Crystal record: CaIrPtSi2 (P4/nmm)

The starting structure is a guess, made by putting other elements into another crystal's structure, and relaxing or resizing it with learned potentials.

Method
r2SCAN: meta-GGA DFT (our DFT code), gave the structure
PBEsol: plane-wave DFT (our DFT code), relaxed for itself
PET-OMAD-S: machine-learned potential, relaxed for itself

Computing times, on virtual CPUs of a shared AMD EPYC server
Method | k-points | One run
r2SCAN (our DFT code) | 8×8×3 | 55 s on 1 CPU
r2SCAN (VASP) | 8×8×3 | not given
PBEsol (our DFT code) | 8×8×3 | 34 s on 1 CPU
MVS (VASP) | 8×8×3 | not given
r2SCAN+SOC (our DFT code) | 8×8×3 | 2.2 min on 1 CPU
HSE06 (our DFT code) | 8×8×3 | 68 s on 6 CPUs
PET-OMAD-S | n/a | under 1 s on 1 CPU
One run is the wall time to compute the 10-atom cell from scratch, at fixed geometry with those k-points, plus any analysis of its bands, orbitals and charges, which differs between methods.

The density of states is a broadened average over interpolated bands, and can be 20% or more from the value at the Fermi level itself.

Structure
The crystal is tetragonal (P4/nmm). Its primitive cell in extended XYZ format, in Å:
10
Lattice="4.1162 0 0 0 4.1162 0 0 0 10.0303" pbc="T T T"
Si 0 0 5.015
Si 2.058 2.058 5.015
Si 2.058 0 8.783
Si 0 2.058 1.247
Ca 2.058 0 2.498
Ca 0 2.058 7.533
Ir 0 0 0
Ir 2.058 2.058 0
Pt 2.058 0 6.314
Pt 0 2.058 3.717

Stability
At 0 K, PBEsol finds no imaginary vibration at the zone centre.

Properties
Formation energy (eV/atom): r2SCAN gives −1.030, PBEsol gives −0.986, PET-OMAD-S gives −0.994
Volume per atom (Å³): r2SCAN gives 16.99, PBEsol gives 16.78, PET-OMAD-S gives 16.73
Bulk modulus (GPa): PBEsol gives 154, PET-OMAD-S gives 146
Density of states at E_F (states/eV per atom): r2SCAN gives 0.35, PBEsol gives 0.37
Shear modulus (GPa): PBEsol gives 64, PET-OMAD-S gives 58
Debye temperature from elasticity (K): PBEsol gives 337, PET-OMAD-S gives 320
Highest phonon at Γ (cm⁻¹): PBEsol gives 431, PET-OMAD-S gives 423

It has no band gap in r2SCAN. It has none in HSE06 either.